Relaxed crystal structures

ZnNi4O8 (R-3m), relaxed in HSE06:
{"group": "R-3m", "cell": {"a": 5.629, "c": 14.965}, "sites": [["Zn", "3a", 0, 0, 0], ["Ni", "3b", 0, 0, 0.5], ["Ni", "9d", 0.5, 0, 0.5], ["O", "6c", 0, 0, 0.2289], ["O", "18h", 0.1531, 0.8469, 0.1004]]}

Ni4VO4(BO3) (P2/m), relaxed in HSE06:
{"group": "P2/m", "cell": {"a": 15.602, "b": 2.994, "c": 5.305, "beta": 99.72}, "sites": [["Ni", "1a", 0, 0, 0], ["Ni", "1f", 0, 0.5, 0.5], ["Ni", "2m", 0.1584, 0, 0.7535], ["V", "2n", 0.1605, 0.5, 0.245], ["Ni", "2m", 0.3511, 0, 0.1764], ["Ni", "1h", 0.5, 0.5, 0.5], ["Ni", "1e", 0.5, 0.5, 0], ["B", "2n", 0.3172, 0.5, 0.6597], ["O", "2m", 0.0781, 0, 0.3684], ["O", "2n", 0.0746, 0.5, 0.8697], ["O", "2m", 0.2142, 0, 0.1151], ["O", "2n", 0.2234, 0.5, 0.6084], ["O", "2n", 0.3575, 0.5, 0.4537], ["O", "2n", 0.3565, 0.5, 0.9059], ["O", "2m", 0.4781, 0, 0.2388]]}

MgNi4CrO7 (C2/m), relaxed in HSE06:
{"group": "C2/m", "cell": {"a": 5.106, "b": 20.205, "c": 5.128, "beta": 110.34}, "sites": [["Mg", "2a", 0, 0, 0], ["Mg", "2d", 0, 0.5, 0.5], ["Ni", "4g", 0, 0.5726, 0], ["Ni", "4h", 0, 0.0728, 0.5], ["Cr", "4g", 0, 0.1426, 0], ["Ni", "4g", 0, 0.7126, 0], ["Ni", "4h", 0, 0.216, 0.5], ["O", "4i", 0.2555, 0, 0.7446], ["O", "8j", 0.2288, 0.0724, 0.2365], ["O", "8j", 0.2463, 0.1479, 0.7806], ["O", "8j", 0.2171, 0.221, 0.2248]]}

MgNi4MnO7 (C2/m), relaxed in HSE06:
{"group": "C2/m", "cell": {"a": 5.137, "b": 20.154, "c": 5.084, "beta": 109.51}, "sites": [["Mg", "2a", 0, 0, 0], ["Mg", "2d", 0, 0.5, 0.5], ["Ni", "4g", 0, 0.5733, 0], ["Ni", "4h", 0, 0.0734, 0.5], ["Mn", "4g", 0, 0.1432, 0], ["Ni", "4g", 0, 0.7121, 0], ["Ni", "4h", 0, 0.2172, 0.5], ["O", "4i", 0.2573, 0, 0.7432], ["O", "8j", 0.2266, 0.0737, 0.2257], ["O", "8j", 0.2228, 0.1438, 0.7734], ["O", "8j", 0.2212, 0.2132, 0.2299]]}

MgNi3CoMnO7 (C2/m), relaxed in HSE06:
{"group": "C2/m", "cell": {"a": 5.137, "b": 20.207, "c": 5.114, "beta": 109.47}, "sites": [["Mg", "2a", 0, 0, 0], ["Mg", "2d", 0, 0.5, 0.5], ["Ni", "4g", 0, 0.5728, 0], ["Ni", "4h", 0, 0.0731, 0.5], ["Mn", "4g", 0, 0.1426, 0], ["Ni", "4g", 0, 0.7119, 0], ["Co", "4h", 0, 0.2172, 0.5], ["O", "4i", 0.2573, 0, 0.7427], ["O", "8j", 0.226, 0.0734, 0.2258], ["O", "8j", 0.2236, 0.1429, 0.7756], ["O", "8j", 0.2209, 0.2128, 0.2258]]}

MgNi7Co2O8(BO3)2 (P2/m), relaxed in HSE06:
{"group": "P2/m", "cell": {"a": 15.542, "b": 2.989, "c": 5.268, "beta": 99.49}, "sites": [["Ni", "1a", 0, 0, 0], ["Mg", "1f", 0, 0.5, 0.5], ["Ni", "2m", 0.1572, 0, 0.752], ["Co", "2n", 0.1621, 0.5, 0.2444], ["Ni", "2m", 0.3493, 0, 0.1755], ["Ni", "1h", 0.5, 0.5, 0.5], ["Ni", "1e", 0.5, 0.5, 0], ["B", "2n", 0.3177, 0.5, 0.6593], ["O", "2m", 0.0787, 0, 0.3725], ["O", "2n", 0.0757, 0.5, 0.8698], ["O", "2m", 0.2162, 0, 0.1203], ["O", "2n", 0.2252, 0.5, 0.6095], ["O", "2n", 0.36, 0.5, 0.454], ["O", "2n", 0.3584, 0.5, 0.9072], ["O", "2m", 0.4776, 0, 0.2376]]}

Ni8MnAlO8(BO3)2 (Pm), relaxed in HSE06:
{"group": "Pm", "cell": {"a": 15.579, "b": 2.942, "c": 5.282, "beta": 99.75}, "sites": [["Ni", "1a", 0, 0, 0], ["Ni", "1b", 0.0013, 0.5, 0.5017], ["Ni", "1a", 0.1597, 0, 0.751], ["Al", "1b", 0.1606, 0.5, 0.2354], ["Ni", "1a", 0.3458, 0, 0.1633], ["Ni", "1b", 0.504, 0.5, 0.4944], ["Mn", "1b", 0.5033, 0.5, -0.0056], ["Ni", "1a", 0.6615, 0, 0.8311], ["Ni", "1a", 0.8447, 0, 0.2508], ["Ni", "1b", 0.8438, 0.5, 0.7593], ["B", "1b", 0.3188, 0.5, 0.6422], ["B", "1b", 0.6848, 0.5, 0.3453], ["O", "1a", 0.0909, 0, 0.365], ["O", "1b", 0.0858, 0.5, 0.8966], ["O", "1a", 0.2184, 0, 0.1226], ["O", "1b", 0.2284, 0.5, 0.5816], ["O", "1b", 0.3674, 0.5, 0.4479], ["O", "1b", 0.3585, 0.5, 0.8931], ["O", "1a", 0.4811, 0, 0.2164], ["O", "1a", 0.5207, 0, 0.7697], ["O", "1b", 0.6409, 0.5, 0.0964], ["O", "1b", 0.6366, 0.5, 0.5426], ["O", "1b", 0.7737, 0.5, 0.3958], ["O", "1a", 0.7852, 0, 0.897], ["O", "1b", 0.9315, 0.5, 0.1431], ["O", "1a", 0.9311, 0, 0.6286]]}

Ni7Mn8O24 (P-3), relaxed in HSE06:
{"group": "P-3", "cell": {"a": 4.873, "c": 17.78}, "sites": [["Ni", "1b", 0, 0, 0.5], ["Ni", "2d", "1/3", "2/3", 0.0171], ["Ni", "2d", "1/3", "2/3", 0.238], ["Ni", "2c", 0, 0, 0.2733], ["Mn", "2c", 0, 0, 0.1206], ["Mn", "2d", "1/3", "2/3", 0.8648], ["Mn", "2d", "1/3", "2/3", 0.6191], ["Mn", "2d", "1/3", "2/3", 0.389], ["O", "6g", 0.3512, 0.3132, 0.0687], ["O", "6g", 0.3152, 0.0199, 0.187], ["O", "6g", 0.0129, 0.6429, 0.3244], ["O", "6g", 0.9941, 0.3539, 0.4404]]}

Ni6Co2Mn6MoO24 (P-3), relaxed in HSE06:
{"group": "P-3", "cell": {"a": 4.851, "c": 17.834}, "sites": [["Mo", "1b", 0, 0, 0.5], ["Ni", "2d", "1/3", "2/3", 0.0167], ["Ni", "2d", "1/3", "2/3", 0.2384], ["Ni", "2c", 0, 0, 0.2735], ["Mn", "2c", 0, 0, 0.1208], ["Mn", "2d", "1/3", "2/3", 0.8648], ["Mn", "2d", "1/3", "2/3", 0.6234], ["Co", "2d", "1/3", "2/3", 0.3866], ["O", "6g", 0.351, 0.3134, 0.0688], ["O", "6g", 0.3151, 0.0199, 0.1872], ["O", "6g", 0.0108, 0.6359, 0.3239], ["O", "6g", 0.9909, 0.3191, 0.4393]]}

Ni6CoMn8O23F (P1), relaxed in HSE06:
{"group": "P1", "cell": {"a": 4.85, "b": 4.861, "c": 17.743, "alpha": 90.42, "beta": 89.7, "gamma": 120.15}, "sites": [["Ni", "1a", 0.3333, 0.6667, 0.017], ["Ni", "1a", 0.6665, 0.3328, 0.9834], ["Ni", "1a", 0.3311, 0.6729, 0.2396], ["Ni", "1a", 0.6686, 0.3274, 0.7612], ["Ni", "1a", -0.0017, 0.0028, 0.2754], ["Ni", "1a", 0.0013, -0.0061, 0.7247], ["Co", "1a", 0.3415, 0.6842, 0.3884], ["Mn", "1a", 0.0027, 0.9722, 0.5013], ["Mn", "1a", -0.0012, 0.0026, 0.1214], ["Mn", "1a", 0.001, -0.003, 0.8785], ["Mn", "1a", 0.3339, 0.6632, 0.8641], ["Mn", "1a", 0.666, 0.3364, 0.1358], ["Mn", "1a", 0.3384, 0.6553, 0.618], ["Mn", "1a", 0.6535, 0.3436, 0.3783], ["Mn", "1a", 0.6653, 0.3186, 0.6097], ["O", "1a", 0.3506, 0.315, 0.0689], ["O", "1a", 0.6859, 0.0393, 0.0689], ["O", "1a", 0.9621, 0.6506, 0.0689], ["O", "1a", 0.6493, 0.6845, 0.9307], ["O", "1a", 0.314, 0.9604, 0.9306], ["O", "1a", 0.0375, 0.3487, 0.9306], ["O", "1a", 0.3134, 0.0242, 0.1879], ["O", "1a", 0.9785, 0.2986, 0.1879], ["O", "1a", 0.7031, 0.6885, 0.1879], ["O", "1a", 0.6864, 0.9752, 0.8116], ["O", "1a", 0.0216, 0.701, 0.8117], ["O", "1a", 0.2963, 0.3108, 0.8117], ["O", "1a", 0.0111, 0.6409, 0.3255], ["O", "1a", 0.363, 0.3827, 0.3251], ["O", "1a", 0.6227, 0.9973, 0.325], ["O", "1a", 0.9894, 0.3565, 0.6744], ["O", "1a", 0.6376, 0.6149, 0.6743], ["O", "1a", 0.3782, 0.0028, 0.6745], ["O", "1a", 0.6823, 0.6741, 0.44], ["O", "1a", 0.332, 0.015, 0.4404], ["O", "1a", 0.0093, 0.6622, 0.5581], ["O", "1a", 0.3268, 0.3203, 0.5605], ["O", "1a", 0.6691, 0.9801, 0.5602], ["F", "1a", 0.9943, 0.3208, 0.4417]]}

Ni6CoMn8O23F (P1), relaxed in r2SCAN:
{"group": "P1", "cell": {"a": 4.846, "b": 4.858, "c": 17.667, "alpha": 90.4, "beta": 89.72, "gamma": 120.11}, "sites": [["Ni", "1a", 0.3333, 0.6667, 0.017], ["Ni", "1a", 0.6665, 0.3327, 0.9847], ["Ni", "1a", 0.3315, 0.6725, 0.2401], ["Ni", "1a", 0.6683, 0.3276, 0.7619], ["Ni", "1a", -0.001, 0.0036, 0.2747], ["Ni", "1a", 0.0012, -0.0061, 0.7268], ["Co", "1a", 0.3422, 0.6847, 0.3886], ["Mn", "1a", 0.002, 0.973, 0.5024], ["Mn", "1a", -0.0011, 0.0024, 0.1207], ["Mn", "1a", 0.0009, -0.0029, 0.8809], ["Mn", "1a", 0.3339, 0.6632, 0.8641], ["Mn", "1a", 0.6661, 0.3363, 0.1374], ["Mn", "1a", 0.3376, 0.6555, 0.6203], ["Mn", "1a", 0.6529, 0.3435, 0.3781], ["Mn", "1a", 0.6655, 0.3193, 0.6108], ["O", "1a", 0.3513, 0.3181, 0.0685], ["O", "1a", 0.6827, 0.0366, 0.0686], ["O", "1a", 0.9647, 0.6498, 0.0686], ["O", "1a", 0.6486, 0.6814, 0.9328], ["O", "1a", 0.3171, 0.9629, 0.9327], ["O", "1a", 0.0351, 0.3496, 0.9327], ["O", "1a", 0.313, 0.0209, 0.1892], ["O", "1a", 0.9818, 0.301, 0.1892], ["O", "1a", 0.701, 0.6893, 0.1892], ["O", "1a", 0.6869, 0.9786, 0.8121], ["O", "1a", 0.018, 0.6984, 0.8121], ["O", "1a", 0.2987, 0.31, 0.8121], ["O", "1a", 0.0125, 0.6456, 0.3244], ["O", "1a", 0.3581, 0.3799, 0.3239], ["O", "1a", 0.6262, 0.9959, 0.3239], ["O", "1a", 0.9887, 0.3524, 0.6772], ["O", "1a", 0.6418, 0.6188, 0.6771], ["O", "1a", 0.3745, 0.0039, 0.6773], ["O", "1a", 0.6784, 0.6719, 0.4405], ["O", "1a", 0.3337, 0.0144, 0.4406], ["O", "1a", 0.0091, 0.6607, 0.5594], ["O", "1a", 0.3277, 0.3222, 0.5614], ["O", "1a", 0.6678, 0.9806, 0.561], ["F", "1a", 0.9936, 0.322, 0.4421]]}

Ni7Mn8O24 (P3), relaxed in HSE06:
{"group": "P3", "cell": {"a": 4.841, "c": 17.705}, "sites": [["Ni", "1b", "1/3", "2/3", 0.3885], ["Ni", "1b", "1/3", "2/3", 0.0163], ["Ni", "1c", "2/3", "1/3", 0.983], ["Ni", "1b", "1/3", "2/3", 0.2395], ["Ni", "1c", "2/3", "1/3", 0.7596], ["Ni", "1a", 0, 0, 0.2766], ["Ni", "1a", 0, 0, 0.7231], ["Mn", "1a", 0, 0, 0.4982], ["Mn", "1a", 0, 0, 0.8777], ["Mn", "1b", "1/3", "2/3", 0.8633], ["Mn", "1c", "2/3", "1/3", 0.136], ["Mn", "1b", "1/3", "2/3", 0.6161], ["Mn", "1c", "2/3", "1/3", 0.3835], ["Mn", "1a", 0, 0, 0.1217], ["Mn", "1c", "2/3", "1/3", 0.608], ["O", "3d", 0.3508, 0.3139, 0.0692], ["O", "3d", 0.6492, 0.6863, 0.9303], ["O", "3d", 0.3153, 0.0214, 0.1888], ["O", "3d", 0.6848, 0.9797, 0.8109], ["O", "3d", 0.0155, 0.6354, 0.3257], ["O", "3d", 0.9884, 0.3653, 0.6731], ["O", "3d", 0.9944, 0.3272, 0.4393], ["O", "3d", 0.0065, 0.6761, 0.5581]]}

Ni6CoMn8O23F (P1), relaxed in HSE06:
{"group": "P1", "cell": {"a": 4.866, "b": 4.882, "c": 17.971, "alpha": 90.9, "beta": 89.82, "gamma": 120.33}, "sites": [["Ni", "1a", 0.3333, 0.6667, 0.017], ["Ni", "1a", 0.6652, 0.3315, 0.9834], ["Ni", "1a", 0.3377, 0.6827, 0.2356], ["Ni", "1a", 0.6605, 0.3155, 0.7648], ["Ni", "1a", 0.0089, 0.0167, 0.2715], ["Ni", "1a", -0.0079, -0.0197, 0.7289], ["Co", "1a", -0.0047, 0.9676, 0.512], ["Mn", "1a", 0.3592, 0.7147, 0.3853], ["Mn", "1a", 0.0017, 0.0075, 0.1203], ["Mn", "1a", -0.0032, -0.0092, 0.8811], ["Mn", "1a", 0.3289, 0.6563, 0.8668], ["Mn", "1a", 0.6698, 0.342, 0.1346], ["Mn", "1a", 0.3261, 0.6416, 0.6241], ["Mn", "1a", 0.6646, 0.3655, 0.377], ["Mn", "1a", 0.6589, 0.307, 0.6159], ["O", "1a", 0.3524, 0.3174, 0.0691], ["O", "1a", 0.6877, 0.0422, 0.0692], ["O", "1a", 0.9638, 0.6537, 0.0692], ["O", "1a", 0.646, 0.6808, 0.9331], ["O", "1a", 0.311, 0.956, 0.933], ["O", "1a", 0.0348, 0.3449, 0.933], ["O", "1a", 0.3186, 0.0321, 0.1864], ["O", "1a", 0.9836, 0.3062, 0.1864], ["O", "1a", 0.7082, 0.6963, 0.1864], ["O", "1a", 0.6799, 0.966, 0.8157], ["O", "1a", 0.015, 0.6917, 0.8159], ["O", "1a", 0.2903, 0.3021, 0.8158], ["O", "1a", 0.0239, 0.6636, 0.3222], ["O", "1a", 0.3692, 0.3957, 0.3225], ["O", "1a", 0.6363, 1.0137, 0.3216], ["O", "1a", 0.9781, 0.3387, 0.6804], ["O", "1a", 0.6303, 0.6023, 0.6801], ["O", "1a", 0.365, -0.0115, 0.68], ["O", "1a", 0.6785, 0.6875, 0.4358], ["O", "1a", 0.3642, 0.037, 0.436], ["O", "1a", -0.0017, 0.6279, 0.5654], ["O", "1a", 0.3244, 0.313, 0.5653], ["O", "1a", 0.6446, 0.9628, 0.5662], ["F", "1a", 1.0054, 0.3719, 0.4365]]}
